Relaxed structures: Ni2Al3 with Pb on 2 of 12 Al sites

The cell and atoms relaxed within their starting symmetry. The learned potential PET-MAD chose the sites of any additives.

The crystal (Al10Ni8Pb2), relaxed in r2SCAN:
{"group": "C2/m", "cell": {"a": 9.982, "b": 8.187, "c": 8.679, "beta": 125.05}, "sites": [["Al", "4h", 0, 0.2556, 0.5], ["Al", "4i", 0.2309, 0, 0.3122], ["Al", "4i", 0.2478, 0.5, 0.9972], ["Al", "8j", 0.0016, 0.239, 0.8434], ["Ni", "4i", 0.0122, 0, 0.6764], ["Ni", "4i", 0.0233, 0.5, 0.6679], ["Ni", "8j", 0.2414, 0.2552, 0.8367], ["Pb", "4i", 0.2315, 0.5, 0.3348]]}
